Relaxed point defects in CuLiO2La2Se2 (P4/nmm)

Each is one defect in a periodic cell, named by the atoms that it adds and removes. Nearby atoms may have rearranged, and its site needn't be the most stable one. Unless it was free, the lattice is the bulk crystal's, which may come from another functional.

La in place of one Se atom (Cu16La33Li16O32Se31, charge +2, atomic moments summing to 0.7 μB), loosely relaxed in r2SCAN:
128
Lattice="8.148 8.148 0 -8.148 8.148 0 0 0 17.8973" pbc="T T T"
Cu -0.717 1.035 0.017
Cu 1.02 7.07 0.023
Cu -7.142 7.396 0.027
Cu -1.109 9.164 0.019
Cu 3.126 9.167 0.021
Cu 1.023 11.273 0.022
Cu 1.011 2.814 0.052
Se 1.022 4.998 1.448
Se -3.051 5.081 1.417
Se 1.014 9.169 1.433
Se -3.054 13.233 1.424
Se 1.021 13.345 1.448
Se -3.182 9.157 1.454
Se 5.208 9.158 1.455
La -7.116 9.151 2.625
La -1.207 3.244 3.136
La -4.891 6.924 3.132
La -4.905 11.385 3.126
La -1.215 15.071 3.135
La -0.993 7.149 3.16
La 3.035 7.152 3.159
La -0.994 11.168 3.16
La 3.036 11.168 3.159
O -0.936 1.007 4.195
O 1.022 2.974 4.194
O -7.126 7.185 4.194
O -5.164 9.155 4.208
O -1.032 5.124 4.44
O 3.075 5.121 4.438
O -3.018 7.104 4.439
O 1.022 7.12 4.384
O 5.058 7.101 4.442
O -1.021 9.161 4.386
O 3.063 9.161 4.391
O -3.025 11.216 4.438
O 1.021 11.202 4.386
O 5.062 11.213 4.441
O -1.039 13.194 4.441
O 3.077 13.195 4.439
La 1.019 5.069 5.592
La -3.073 9.16 5.591
La 1.018 9.159 5.641
La 5.121 9.158 5.588
La 1.018 13.258 5.592
La -3.05 5.086 5.721
La -3.054 13.233 5.732
La -7.131 9.157 5.783
Se -0.986 3.021 7.358
Se -1.019 7.126 7.388
Se 3.059 7.125 7.387
Se -5.12 7.155 7.357
Se -5.124 11.167 7.356
Se -1.02 11.203 7.389
Se 3.058 11.201 7.387
Se -0.986 15.306 7.358
Li 1.019 3.058 8.978
Li -1.004 5.1 8.953
Li 3.044 5.098 8.951
Li -3.047 7.141 8.955
Li 1.019 7.129 8.954
Li 5.086 7.14 8.955
Li -5.088 9.163 8.975
Li -1.019 9.166 8.951
Li 3.056 9.165 8.951
Li 7.127 9.164 8.976
Li -3.048 11.19 8.956
Li 1.018 11.203 8.954
Li 5.085 11.19 8.957
Li -1.005 13.232 8.952
Li 3.044 13.232 8.952
Li 1.02 15.272 8.977
Se 1.019 1.018 10.475
Se -3.055 5.094 10.454
Se 1.02 5.086 10.478
Se 5.092 5.092 10.455
Se -3.064 9.167 10.481
Se 1.017 9.168 10.477
Se 5.1 9.165 10.479
Se 1.018 13.248 10.479
La -1.018 3.06 12.297
La 3.047 3.061 12.302
La -5.1 7.136 12.299
La -1.019 7.132 12.285
La 3.05 7.133 12.287
La 7.131 7.135 12.298
La -1.019 11.208 12.29
La 3.05 11.209 12.287
O -1.021 1.024 13.521
O -3.059 3.061 13.507
O 1.013 3.058 13.522
O -5.095 5.098 13.509
O -1.024 5.097 13.509
O 3.055 5.098 13.51
O -7.134 7.137 13.522
O -3.059 7.134 13.509
O 1.015 7.132 13.505
O 5.09 7.133 13.508
O -5.097 9.172 13.523
O -1.027 9.17 13.506
O 3.056 9.171 13.505
O -3.059 11.209 13.51
O 1.016 11.21 13.507
O -1.023 13.245 13.511
La -3.06 5.097 14.732
La 1.015 5.095 14.729
La 5.089 5.096 14.733
La -3.063 9.171 14.736
La 1.015 9.171 14.722
La 5.091 9.171 14.733
La 1.015 13.249 14.732
La 1.014 1.024 14.752
Se -1.001 7.151 16.43
Se 3.034 7.151 16.429
Se -1.002 11.189 16.435
Se 3.036 11.186 16.431
Se -1.033 3.077 16.465
Se 3.065 3.08 16.471
Se -5.084 7.119 16.476
Se 7.112 7.12 16.474
Cu -0.986 5.146 17.871
Cu 3.039 5.159 17.875
Cu -2.998 7.148 17.861
Cu 5.03 7.147 17.863
Cu -5.416 9.178 17.894
Cu 5.046 11.149 17.858
Cu -3.008 11.16 17.861
Cu -0.992 13.189 17.874
Cu 3.036 13.182 17.873

La in place of one Se atom (Cu16La33Li16O32Se31, charge -2, atomic moments summing to 0.7 μB), loosely relaxed in r2SCAN:
128
Lattice="8.148 8.148 0 -8.148 8.148 0 0 0 17.8973" pbc="T T T"
Cu 1.013 6.976 0.021
Cu -5.253 8.914 0.343
Cu 7.31 8.875 0.332
Cu -7.102 7.335 0.7
Se -3.072 5.115 1.405
Se 5.111 5.118 1.405
Se -2.926 9.195 1.441
Se 4.975 9.197 1.444
Se 1.02 13.054 1.425
Se 1.019 4.974 1.506
Se 1.022 9.052 1.479
La 1.018 1.502 2.343
La -1.276 3.178 3.097
La -5.033 7.034 3.107
La -1.009 7.134 3.143
La 3.05 7.132 3.142
La -0.962 11.168 3.133
La 3.002 11.168 3.135
La -4.833 11.321 3.095
La -1.07 15.18 3.1
O -1.003 1.027 4.266
O -7.128 7.143 4.324
O -5.106 9.175 4.266
O 1.017 3.046 4.39
O -1.077 5.111 4.416
O 3.116 5.109 4.413
O -3.039 7.124 4.418
O 1.02 7.111 4.389
O 5.081 7.122 4.413
O -1.008 9.148 4.408
O 3.05 9.146 4.405
O -2.983 11.214 4.441
O 1.02 11.171 4.413
O 5.023 11.215 4.443
O -1.007 13.2 4.411
O 3.049 13.201 4.412
La 1.021 5.035 5.549
La -3.074 9.149 5.58
La 1.022 9.131 5.626
La 5.113 9.146 5.577
La -7.127 9.16 5.615
La 1.021 13.254 5.585
La -3.086 5.114 5.661
La -3.025 13.261 5.657
Se -1.02 3.046 7.39
Se -5.101 7.142 7.396
Se -1.025 7.135 7.418
Se 3.063 7.133 7.415
Se 7.138 7.143 7.395
Se -5.09 11.196 7.39
Se -1.012 11.205 7.419
Se 3.048 11.205 7.421
Li -1.017 1.029 8.949
Li 1.018 3.054 8.94
Li -1.019 5.091 8.942
Li 3.053 5.092 8.941
Li 1.019 7.127 8.947
Li -5.095 9.177 8.948
Li -1.024 9.172 8.95
Li 3.061 9.172 8.949
Li -3.055 11.205 8.949
Li -1.014 13.244 8.95
Li -3.057 3.056 8.95
Li -7.13 7.141 8.953
Li -3.058 7.142 8.956
Li 5.094 7.143 8.955
Li 1.018 11.211 8.958
Li 3.048 13.244 8.951
Se 1.017 1.026 10.481
Se -3.062 5.101 10.468
Se 1.015 5.086 10.468
Se 5.092 5.102 10.467
Se -3.066 9.177 10.477
Se 1.018 9.171 10.48
Se 5.101 9.177 10.482
Se 1.015 13.257 10.479
La -1.014 3.06 12.324
La 3.044 3.06 12.323
La -5.099 7.147 12.317
La -1.016 7.149 12.288
La 3.049 7.149 12.289
La 7.129 7.147 12.317
La -1.023 11.216 12.304
La 3.053 11.216 12.305
O -1.018 1.027 13.53
O -3.065 3.065 13.488
O 1.014 3.06 13.532
O -5.101 5.101 13.494
O -1.013 5.122 13.465
O 3.044 5.122 13.467
O -7.134 7.137 13.521
O 1.016 7.149 13.502
O -3.046 7.152 13.478
O 5.076 7.152 13.48
O -5.101 9.175 13.53
O -1.019 9.18 13.509
O 3.049 9.18 13.511
O -3.054 11.213 13.487
O 1.015 11.217 13.507
O -1.017 13.248 13.493
La -3.049 5.117 14.738
La 5.079 5.117 14.739
La 1.014 9.179 14.748
La 1.014 5.102 14.755
La -7.135 9.157 14.818
La -3.063 9.182 14.756
La 5.094 9.181 14.758
La 1.014 13.256 14.764
Se -1.082 3.18 16.34
Se 3.111 3.176 16.338
Se -5.034 7.109 16.348
Se 7.062 7.1 16.349
Se -1.001 7.154 16.423
Se 3.034 7.152 16.428
Se -1.01 11.211 16.406
Se 3.037 11.214 16.408
Cu 1.013 2.394 17.596
Cu -3.088 11.185 17.835
Cu 5.108 11.183 17.831
Cu -0.957 5.118 17.889
Cu 2.995 5.113 17.89
Cu -5.128 5.165 17.858
Cu -3.093 7.199 17.856
Cu 5.122 7.205 17.857
Cu -0.963 9.189 17.876
Cu 3.018 9.199 17.878
Cu 1.009 11.046 17.882
Cu -0.973 13.291 17.853

La in place of one Li atom (Cu16La33Li15O32Se32, charge +2), relaxed in r2SCAN:
128
Lattice="8.148 8.148 0 -8.148 8.148 0 0 0 17.8973" pbc="T T T"
Cu -1.013 1.021 0.013
Cu -5.094 5.102 0.001
Cu -1.019 5.092 0.007
Cu 3.053 5.087 0
Cu -5.093 9.167 0.007
Cu -1.028 9.168 0.013
Cu 3.056 9.167 0.007
Cu -1.018 13.24 0.007
Se -3.06 5.097 1.446
Se 1.021 5.091 1.447
Se 5.088 5.092 1.444
Se 1.018 9.168 1.446
Se 5.092 9.168 1.448
Se 1.021 13.245 1.446
Se -7.123 9.17 1.461
Se -3.064 9.169 1.461
La -1.029 3.065 3.075
La 3.055 3.065 3.11
La -5.093 7.123 3.11
La -1.011 7.123 3.074
La 3.055 7.136 3.093
La 7.119 7.124 3.072
La -1.011 11.212 3.073
La 3.055 11.2 3.094
O 1.009 3.064 4.334
O -1.02 5.094 4.319
O 3.055 5.104 4.338
O -3.048 7.125 4.334
O 1.014 7.14 4.328
O 5.094 7.14 4.328
O -1.004 9.168 4.311
O 3.055 9.168 4.343
O 7.113 9.168 4.311
O -3.048 11.211 4.334
O 1.014 11.196 4.328
O 5.094 11.196 4.33
O -1.02 13.242 4.317
O 3.054 13.233 4.338
O 1.008 15.273 4.333
O -5.093 9.168 4.372
La 0.955 1.02 5.466
La -3.044 5.061 5.528
La 1.005 5.128 5.527
La 5.104 5.128 5.527
La -2.994 9.168 5.468
La 1.036 9.168 5.549
La 5.073 9.167 5.55
La 1.004 13.209 5.526
Se 3.053 3.253 7.323
Se -5.092 6.934 7.325
Se -1.025 3.059 7.371
Se -1.013 7.129 7.371
Se 3.055 7.138 7.384
Se 7.124 7.129 7.37
Se -1.015 11.207 7.371
Se 3.055 11.196 7.384
Li -1.019 5.094 8.944
La -5.091 9.169 8.934
Li -0.921 9.168 8.875
Li 3.055 9.168 8.948
Li 7.03 9.167 8.874
Li -1.02 13.244 8.945
Li 0.837 15.096 8.949
Li 0.827 3.234 8.961
Li 3.053 5.191 9.019
Li -2.871 6.947 8.955
Li 1.026 7.14 8.95
Li 5.083 7.139 8.95
Li 1.025 11.197 8.951
Li 5.084 11.195 8.951
Li -2.871 11.388 8.954
Li 3.055 13.144 9.02
Se -3.053 5.086 10.526
Se 1.013 5.102 10.526
Se 5.093 5.1 10.526
Se 1.025 9.168 10.513
Se 5.086 9.167 10.514
Se 1.014 13.238 10.526
Se 0.832 1.023 10.571
Se -2.869 9.168 10.573
La 3.055 7.15 12.344
La 3.055 11.187 12.345
La -1.052 3.07 12.368
La 3.055 3.118 12.424
La -5.092 7.071 12.425
La -0.986 7.119 12.367
La 7.096 7.119 12.367
La -0.986 11.218 12.368
O -5.092 9.169 13.525
O 1.012 3.066 13.559
O -1.019 5.095 13.578
O 3.055 5.11 13.583
O -3.05 7.123 13.559
O 1.027 7.128 13.564
O 5.083 7.128 13.564
O -1.01 9.168 13.558
O 3.055 9.168 13.553
O 7.12 9.168 13.558
O -3.05 11.213 13.558
O 1.027 11.208 13.565
O 5.083 11.208 13.565
O -1.019 13.242 13.577
O 3.055 13.227 13.584
O 1.012 15.271 13.558
La 1.011 1.02 14.784
La -3.049 5.086 14.819
La 1.011 5.103 14.819
La 5.099 5.102 14.819
La -3.048 9.168 14.784
La 1.023 9.168 14.8
La 5.087 9.168 14.8
La 1.011 13.234 14.819
Se -1.016 3.053 16.448
Se -5.093 7.138 16.433
Se -1.022 7.134 16.449
Se 3.055 7.131 16.447
Se 7.132 7.134 16.449
Se -5.093 11.197 16.434
Se -1.021 11.202 16.448
Se 3.056 11.204 16.448
Cu -3.055 3.056 17.887
Cu 1.026 3.05 17.886
Cu -7.121 7.14 17.887
Cu -3.065 7.14 17.887
Cu 1.02 7.131 17.887
Cu 5.091 7.134 17.886
Cu -3.063 11.196 17.886
Cu 1.019 11.206 17.886

La in place of one Li atom (Cu16La33Li15O32Se32, charge +1, atomic moments summing to 0.4 μB), loosely relaxed in r2SCAN:
128
Lattice="8.148 8.148 0 -8.148 8.148 0 0 0 17.8973" pbc="T T T"
Cu -1.007 1.02 0.015
Cu -5.094 5.105 0.01
Cu -1.02 5.09 0.015
Cu 3.054 5.085 0.01
Cu -5.093 9.167 0.012
Cu -1.034 9.168 0.015
Cu 3.056 9.166 0.006
Cu -1.02 13.241 0.015
Se -3.059 5.097 1.448
Se 1.021 5.089 1.447
Se 5.089 5.091 1.448
Se 1.015 9.169 1.439
Se 5.095 9.17 1.442
Se 1.02 13.249 1.447
Se -7.121 9.169 1.464
Se -3.066 9.169 1.463
La -1.015 3.05 3.107
La 3.046 3.055 3.138
La -5.102 7.134 3.138
La -1.013 7.123 3.082
La 3.056 7.137 3.094
La 7.133 7.138 3.107
La -1.013 11.214 3.082
La 3.057 11.2 3.094
O -1.015 5.098 4.316
O 3.053 5.11 4.329
O -3.044 7.133 4.335
O 1.015 7.145 4.324
O 5.089 7.141 4.325
O -1.009 9.168 4.314
O 3.049 9.168 4.339
O 7.102 9.168 4.338
O -3.044 11.204 4.336
O 1.015 11.191 4.324
O 5.089 11.195 4.326
O -1.015 13.238 4.316
O 3.052 13.227 4.329
O 1.014 3.078 4.357
O -5.077 9.168 4.402
O 1.014 15.259 4.357
La -3.042 5.064 5.529
La 1.007 5.134 5.537
La 5.106 5.126 5.53
La -2.992 9.168 5.501
La 1.007 13.203 5.536
La 0.966 1.019 5.558
La 1.031 9.168 5.557
La 5.073 9.168 5.559
Se -1.086 3.111 7.343
Se 3.118 3.336 7.313
Se -5.032 6.852 7.314
Se 7.06 7.077 7.345
Se -1.01 7.135 7.379
Se 3.043 7.158 7.387
Se -1.008 11.2 7.379
Se 3.045 11.178 7.386
Li -1.007 1.02 8.84
Li 0.842 3.2 8.862
Li -1.027 5.092 8.945
Li -2.901 6.95 8.942
Li 5.086 7.146 8.948
La -5.174 9.168 8.879
Li -0.951 9.167 8.895
Li 5.087 11.188 8.948
Li -2.899 11.383 8.942
Li -1.028 13.244 8.946
Li 0.844 15.135 8.857
Li 3.061 5.201 9.013
Li 1.022 7.142 8.952
Li 3.059 9.168 8.955
Li 1.023 11.194 8.952
Li 3.062 13.134 9.014
Se -3.05 5.075 10.541
Se 1.012 5.082 10.507
Se 5.095 5.109 10.541
Se 1.032 9.168 10.521
Se 5.105 9.167 10.506
Se 1.011 13.256 10.507
Se -2.884 9.165 10.566
Se 0.829 1.022 10.695
La 3.057 7.145 12.336
La 3.057 11.192 12.336
La -1.045 3.066 12.362
La 3.053 3.098 12.404
La -5.094 7.092 12.402
La -0.996 7.124 12.35
La 7.102 7.121 12.361
La -0.996 11.212 12.351
O -5.089 9.168 13.545
O 3.056 9.168 13.55
O 1.014 3.067 13.567
O -1.019 5.098 13.571
O 3.056 5.102 13.571
O -3.051 7.127 13.557
O 1.024 7.131 13.554
O 5.082 7.13 13.564
O -1.01 9.168 13.56
O 7.115 9.168 13.574
O -3.05 11.21 13.558
O 1.025 11.206 13.554
O 5.082 11.207 13.565
O -1.019 13.238 13.57
O 3.055 13.234 13.57
O 1.015 15.27 13.566
La 1.013 1.02 14.784
La -3.05 5.09 14.805
La 1.013 5.105 14.804
La 5.098 5.099 14.806
La -3.048 9.168 14.785
La 1.022 9.168 14.79
La 5.085 9.167 14.8
La 1.012 13.233 14.804
Se -1.015 3.054 16.446
Se -5.092 7.137 16.434
Se -1.022 7.133 16.448
Se 3.055 7.129 16.444
Se -5.091 11.199 16.435
Se -1.022 11.203 16.447
Se 3.054 11.207 16.446
Se -1.015 15.279 16.447
Cu 1.027 3.049 17.887
Cu -3.053 3.06 17.885
Cu -7.12 7.142 17.887
Cu -3.066 7.14 17.89
Cu 1.02 7.127 17.885
Cu 5.093 7.13 17.886
Cu -3.063 11.197 17.89
Cu 1.017 11.212 17.885

La in place of one Cu atom (Cu15La33Li16O32Se32, charge +2), loosely relaxed in r2SCAN:
128
Lattice="8.148 8.148 0 -8.148 8.148 0 0 0 17.8973" pbc="T T T"
Cu 0.784 3.215 0.031
Cu -1.022 5.089 0.017
Cu 3.055 9.169 0.013
Cu -2.853 11.384 0.009
Cu -1.023 13.238 0.015
Cu 3.06 5.35 0.131
Cu 3.049 12.998 0.129
Se 0.755 1.019 1.513
Se -3.05 5.063 1.516
Se 1.01 5.121 1.513
Se 5.103 5.125 1.518
Se -2.796 9.164 1.503
Se 1.053 9.163 1.52
Se 5.059 9.167 1.518
Se 1.007 13.204 1.524
La 3.055 7.144 3.238
La 3.055 11.184 3.24
La -1.05 3.061 3.259
La 3.052 3.109 3.307
La -5.093 7.074 3.307
La -0.991 7.119 3.257
La 7.099 7.12 3.257
La -0.992 11.208 3.259
O 1.014 3.06 4.446
O -3.054 7.123 4.446
O -5.094 9.165 4.411
O -3.055 11.206 4.445
O 1.015 15.271 4.446
O -1.021 5.091 4.466
O 3.054 5.1 4.467
O 1.026 7.126 4.458
O 5.083 7.126 4.459
O -1.009 9.163 4.461
O 3.055 9.163 4.453
O 7.116 9.164 4.462
O 1.025 11.202 4.461
O 5.082 11.203 4.462
O -1.019 13.239 4.466
O 3.055 13.231 4.468
La 1.012 1.017 5.67
La -3.052 5.085 5.702
La 1.011 5.097 5.7
La 5.097 5.096 5.699
La -3.054 9.165 5.672
La 1.022 9.163 5.694
La 5.086 9.164 5.696
La 1.011 13.233 5.7
Se -1.015 3.051 7.433
Se -5.093 7.134 7.418
Se -1.023 7.131 7.431
Se 3.054 7.126 7.435
Se -5.092 11.198 7.418
Se -1.023 11.2 7.432
Se 3.055 11.203 7.435
Se -1.016 15.277 7.431
Li -1.015 1.016 8.948
Li 1.024 3.049 8.948
Li -5.093 5.096 8.941
Li -1.018 5.092 8.944
Li 3.055 5.088 8.942
Li -7.125 7.134 8.947
Li -3.061 7.134 8.948
Li 1.019 7.129 8.948
Li 5.091 7.129 8.947
Li -5.092 9.166 8.946
Li -1.022 9.165 8.948
Li 3.055 9.165 8.944
Li -3.061 11.198 8.948
Li 1.019 11.201 8.948
Li 5.091 11.202 8.948
Li -1.019 13.239 8.943
Se -3.057 5.096 10.462
Se 1.021 5.087 10.463
Se -7.124 9.165 10.479
Se -3.06 9.167 10.479
Se 1.018 9.165 10.461
Se 5.093 9.165 10.46
Se -3.057 13.237 10.462
Se 1.019 13.244 10.461
La -1.024 3.062 12.19
La 3.057 3.059 12.224
La -5.091 7.126 12.222
La -1.012 7.122 12.192
La 3.056 7.133 12.198
La 7.122 7.122 12.19
La -1.013 11.212 12.19
La 3.055 11.198 12.196
O 1.014 3.056 13.448
O -1.017 5.091 13.428
O 3.056 5.103 13.435
O -3.05 7.128 13.448
O 1.017 7.136 13.435
O 5.094 7.136 13.434
O -1.01 9.167 13.424
O 3.056 9.166 13.44
O 7.124 9.166 13.424
O -3.049 11.205 13.448
O 1.017 11.194 13.432
O 5.094 11.194 13.431
O -1.018 13.24 13.428
O 3.055 13.229 13.431
O 1.013 15.274 13.447
O -5.091 9.166 13.492
La 0.961 1.017 14.586
La -3.047 5.062 14.632
La 1.012 5.12 14.638
La 5.101 5.121 14.637
La -2.995 9.167 14.586
La 1.011 13.209 14.634
La 1.036 9.165 14.654
La 5.075 9.166 14.653
Se -1.055 3.064 16.376
Se 3.058 3.349 16.414
Se -5.091 6.836 16.399
Se -0.984 7.124 16.382
Se 7.105 7.129 16.389
Se 3.059 7.174 16.381
Se -0.986 11.211 16.385
Se 3.055 11.163 16.383
Cu -0.797 9.165 17.802
Cu 6.915 9.178 17.806
Cu -2.865 6.926 17.878
Cu 1.055 7.167 17.886
Cu 5.065 7.171 17.885
La -5.099 9.164 17.86
Cu 1.052 11.159 17.888
Cu 5.056 11.167 17.889
Cu 0.855 15.033 17.856

La in place of one Cu atom (Cu15La33Li16O32Se32, charge +1, atomic moments summing to 0.5 μB), loosely relaxed in r2SCAN:
128
Lattice="8.148 8.148 0 -8.148 8.148 0 0 0 17.8973" pbc="T T T"
Cu 0.799 3.234 0.018
Cu -1.021 5.087 0.018
Cu 5.054 7.18 -0.001
Cu 3.054 9.17 0.005
Cu 1.062 11.153 -0.002
Cu 5.048 11.158 -0.001
Cu -1.022 13.23 0.017
Cu 3.059 5.391 0.135
Cu 3.049 12.962 0.131
Se 0.654 1.021 1.431
Se -2.695 9.171 1.418
Se -3.045 5.049 1.523
Se 1.005 5.138 1.522
Se 5.113 5.134 1.522
Se 1.085 9.166 1.54
Se 5.024 9.166 1.538
Se 1.002 13.193 1.531
La -1.049 3.056 3.234
La -0.99 7.127 3.231
La 3.055 7.144 3.223
La 7.099 7.127 3.233
La -0.991 11.204 3.235
La 3.054 11.188 3.226
La 3.053 3.082 3.251
La -5.094 7.102 3.255
O 1.017 3.054 4.422
O -5.093 5.095 4.443
O 3.055 5.088 4.439
O -7.132 7.131 4.424
O -3.056 7.131 4.422
O -5.093 9.166 4.391
O -3.057 11.2 4.421
O -1.02 5.093 4.452
O 1.026 7.128 4.451
O 5.083 7.127 4.452
O -1.006 9.165 4.454
O 3.055 9.165 4.453
O 7.113 9.165 4.456
O 1.025 11.203 4.454
O 5.082 11.204 4.454
O -1.02 13.24 4.453
La 1.014 1.02 5.648
La -3.054 9.166 5.649
La -3.055 5.094 5.672
La 1.016 5.089 5.668
La 1.023 9.165 5.682
La 5.085 9.165 5.683
La -3.057 13.236 5.669
La 1.015 13.242 5.67
Se -1.012 3.053 7.426
Se -5.094 7.133 7.414
Se -1.023 7.129 7.425
Se 3.055 7.121 7.431
Se -5.093 11.199 7.414
Se -1.026 11.203 7.425
Se 3.055 11.207 7.434
Se -1.014 15.274 7.425
Li -1.013 1.016 8.945
Li -3.053 3.056 8.948
Li 1.023 3.05 8.949
Li -5.093 5.097 8.944
Li -1.017 5.092 8.944
Li 3.056 5.086 8.944
Li -7.127 7.131 8.948
Li -3.059 7.133 8.947
Li 1.016 7.126 8.948
Li 5.094 7.126 8.947
Li -5.093 9.166 8.944
Li -1.025 9.166 8.945
Li 3.055 9.164 8.944
Li -3.06 11.199 8.948
Li 1.015 11.203 8.948
Li -1.02 13.239 8.944
Se -3.053 5.096 10.465
Se 1.02 5.086 10.468
Se -7.125 9.164 10.478
Se -3.06 9.167 10.477
Se 1.012 9.164 10.462
Se 5.098 9.163 10.461
Se -3.056 13.235 10.467
Se 1.016 13.243 10.466
La -1.015 3.056 12.224
La 3.057 3.061 12.245
La -5.091 7.126 12.241
La -1.021 7.129 12.227
La 3.056 7.133 12.216
La -1.024 11.203 12.226
La 3.057 11.195 12.209
La -1.017 15.275 12.226
O -1.016 5.091 13.444
O 3.056 5.107 13.448
O 1.018 7.137 13.446
O 5.094 7.136 13.447
O 3.056 9.165 13.447
O 1.018 11.192 13.44
O 5.094 11.192 13.441
O -1.019 13.239 13.445
O 3.056 13.222 13.436
O -1.014 1.018 13.455
O 1.021 3.056 13.473
O -7.127 7.129 13.47
O -3.057 7.129 13.472
O -5.092 9.167 13.495
O -1.022 9.166 13.457
O -3.058 11.204 13.476
La 0.998 1.018 14.648
La -3.034 9.166 14.647
La -3.053 5.06 14.656
La 1.018 5.12 14.667
La 5.094 5.12 14.667
La 1.033 9.166 14.672
La 5.08 9.166 14.67
La 1.017 13.209 14.657
Se -1.068 3.073 16.374
Se -0.969 7.116 16.379
Se 7.084 7.115 16.387
Se 3.058 7.2 16.376
Se 3.055 11.136 16.376
Se -0.966 11.223 16.377
Se 3.052 3.416 16.492
Se -5.086 6.764 16.459
Cu -0.724 9.169 17.774
Cu 6.84 9.177 17.778
Cu 0.855 15.011 17.834
Cu -2.866 6.911 17.869
Cu 1.062 7.18 17.895
La -5.103 9.153 17.87
Cu -2.86 11.393 17.887

Cu in place of one O atom (Cu17La32Li16O31Se32, charge +1), relaxed in r2SCAN:
128
Lattice="8.148 8.148 0 -8.148 8.148 0 0 0 17.8973" pbc="T T T"
Cu -1.061 9.165 0.029
Cu 3.035 9.167 0.017
Se 0.996 1.019 1.373
Se -2.994 5.042 1.421
Se -2.994 13.289 1.423
Se 1.035 5.146 1.47
Se -3.063 9.168 1.502
Se 1.008 9.166 1.487
Se 5.076 9.167 1.519
Se 1.03 13.191 1.469
La 3.147 3.348 2.976
La -5.001 6.837 2.975
La -0.984 3.033 3.203
La -1.008 7.125 3.164
La 3.062 7.183 3.176
La -1.01 11.209 3.165
La 3.062 11.151 3.176
La -0.985 15.3 3.202
Cu -6.058 9.166 3.565
O -3.04 3.04 4.411
O 1.058 3.012 4.4
O -1.011 5.082 4.398
O 3.072 5.154 4.4
O -3.099 7.124 4.354
O 1.008 7.139 4.398
O 5.108 7.146 4.412
O -7.091 7.173 4.4
O -1.051 9.167 4.394
O 3.046 9.167 4.429
O -3.1 11.211 4.356
O 1.008 11.196 4.398
O 3.073 13.18 4.399
O -1.012 13.253 4.399
O -1.01 1.018 4.484
La -3.088 9.167 5.541
La -3.042 5.079 5.631
La 1.03 5.078 5.61
La 5.106 5.107 5.633
La 0.987 9.168 5.64
La 1.03 13.256 5.61
La 5.07 9.167 5.662
La 0.853 1.018 5.893
Se -1.037 3.068 7.442
Se -1.042 7.131 7.382
Se 3.046 7.121 7.41
Se 7.111 7.118 7.445
Se -5.113 7.151 7.379
Se -5.114 11.179 7.382
Se -1.043 11.203 7.383
Se 3.046 11.21 7.409
Li 3.044 5.084 8.946
Li -3.07 7.141 8.941
Li 1.004 7.131 8.947
Li -1.04 9.167 8.936
Li -3.071 11.191 8.942
Li 1.004 11.202 8.946
Li 3.044 13.248 8.946
Li 1.017 3.072 8.983
Li -1.03 5.116 8.966
Li 5.064 7.122 8.98
Li -5.087 9.165 8.96
Li 3.039 9.166 8.954
Li 7.098 9.167 9.005
Li 5.064 11.21 8.978
Li -1.031 13.217 8.967
Li 1.019 15.261 8.983
Se 1.015 1.019 10.481
Se -3.069 5.105 10.486
Se 1.012 5.099 10.493
Se 5.078 5.078 10.488
Se -3.064 9.166 10.494
Se 0.999 9.166 10.479
Se 5.074 9.167 10.502
Se 1.012 13.234 10.492
La -1.018 3.056 12.287
La -5.09 7.131 12.288
La -1.021 7.13 12.28
La 3.053 7.128 12.279
La -5.09 11.202 12.288
La -1.022 11.202 12.28
La 3.053 11.205 12.279
La -1.019 15.276 12.287
O -1.015 1.018 13.508
O -3.056 3.057 13.503
O 1.019 3.054 13.508
O -5.093 5.092 13.508
O -1.018 5.092 13.505
O 3.055 5.093 13.508
O -7.129 7.13 13.507
O -3.056 7.129 13.508
O 1.017 7.128 13.501
O 5.092 7.128 13.503
O -5.093 9.166 13.516
O -1.02 9.167 13.502
O 3.054 9.167 13.499
O -3.056 11.204 13.508
O 1.017 11.206 13.5
O -1.019 13.241 13.506
La -3.053 5.092 14.728
La 1.018 5.094 14.724
La 5.094 5.093 14.729
La -7.128 9.165 14.736
La -3.052 9.167 14.728
La 1.017 9.167 14.72
La 5.089 9.167 14.717
La 1.018 13.239 14.725
Se -1.005 3.051 16.436
Se -5.077 7.117 16.449
Se -1.008 7.139 16.426
Se 3.059 7.146 16.423
Se -1.009 11.192 16.427
Se 3.056 11.189 16.423
Se -1.006 15.279 16.435
Se 3.071 3.071 16.451
Cu 1.034 3.152 17.873
Cu -0.958 5.105 17.862
Cu 3.08 5.142 17.883
Cu -3.023 7.147 17.889
Cu 1.024 7.179 17.869
Cu 5.079 7.199 17.861
Cu -5.023 9.166 17.877
Cu 6.97 9.164 17.852
Cu 5.078 11.132 17.859
Cu -3.022 11.187 17.89
Cu 1.023 11.154 17.871
Cu -0.959 13.226 17.861
Cu 3.079 13.193 17.883
Cu 1.034 15.18 17.871
